Relaxed structures from a DFT study of an adlayer of NH3 on Ni(111)

They can include metastable forms and reference structures, such as a clean host or a free molecule. Learned potentials proposed many of the starting structures, and made any amorphous part.

A slab (H21N7Ni64, net moment 39.3 μB), relaxed in rev-vdW-DF2 with the first 32 atoms held:
92
Lattice="9.8909 0 0 -4.9455 8.5658 0 0 0 22.5" pbc="T T F"
Ni 0 0 6
Ni 2.473 0 6
Ni 4.946 0 6
Ni 7.418 0 6
Ni -1.236 2.141 6
Ni 1.236 2.141 6
Ni 3.709 2.141 6
Ni 6.182 2.141 6
Ni -2.473 4.283 6
Ni 0 4.283 6
Ni 2.473 4.283 6
Ni 4.946 4.283 6
Ni -3.709 6.424 6
Ni -1.236 6.424 6
Ni 1.236 6.424 6
Ni 3.709 6.424 6
Ni 0 1.428 8.019
Ni 2.473 1.428 8.019
Ni 4.946 1.428 8.019
Ni 7.418 1.428 8.019
Ni -1.236 3.569 8.019
Ni 1.236 3.569 8.019
Ni 3.709 3.569 8.019
Ni 6.182 3.569 8.019
Ni -2.473 5.71 8.019
Ni 0 5.71 8.019
Ni 2.473 5.71 8.019
Ni 4.946 5.71 8.019
Ni -3.709 7.852 8.019
Ni -1.236 7.852 8.019
Ni 1.236 7.852 8.019
Ni 3.709 7.852 8.019
Ni 1.244 0.723 10.031
Ni 3.714 0.727 10.034
Ni 6.202 0.701 10.022
Ni 8.645 0.699 10.021
Ni 0.021 2.847 10.029
Ni 4.939 2.847 10.026
Ni 7.425 2.874 10.015
Ni 1.244 4.988 9.997
Ni 3.715 4.988 9.998
Ni -0.011 7.126 10.027
Ni 4.968 7.124 10.026
Ni 2.478 7.15 10.025
Ni 2.479 2.831 10.093
Ni -1.242 5.002 10.081
Ni 6.206 5.001 10.08
Ni -2.467 7.122 10.083
Ni 2.481 0.015 11.987
Ni 4.957 0.005 11.962
Ni 9.884 0.003 11.959
Ni 6.196 2.131 11.954
Ni 8.656 2.125 11.95
Ni 0.037 4.282 11.985
Ni 2.478 4.31 12.002
Ni 4.928 4.285 11.979
Ni 1.259 6.403 11.975
Ni 3.697 6.405 11.974
Ni 1.22 2.142 12.179
Ni 3.738 2.146 12.188
Ni 7.422 4.253 12.159
Ni -1.208 6.436 12.165
Ni 6.163 6.444 12.16
Ni 2.476 8.557 12.173
N 1.042 2.048 14.223
N 4.011 2.246 14.234
N 7.58 3.877 14.218
N -0.832 6.649 14.235
N 5.787 6.564 14.202
N 2.422 8.443 14.241
H 5.019 2.414 14.332
H 7.404 2.863 14.254
H 0.168 6.406 14.282
H 5.161 7.377 14.28
H 0.037 1.993 14.419
H 2.329 5.046 14.419
H -0.918 7.658 14.417
H -1.33 4.025 14.492
H 5.242 5.73 14.46
H 2.502 7.453 14.509
H 6.471 0.236 14.595
H 1.47 1.176 14.558
H 8.127 0.4 14.695
H 3.795 1.365 14.719
H 1.442 2.849 14.736
H 3.507 3.016 14.703
H 6.962 4.335 14.903
H -3.327 6.697 14.863
H -1.322 6.136 14.983
N 2.359 4.711 15.406
H 1.509 5.048 15.872
H 3.148 5.181 15.864
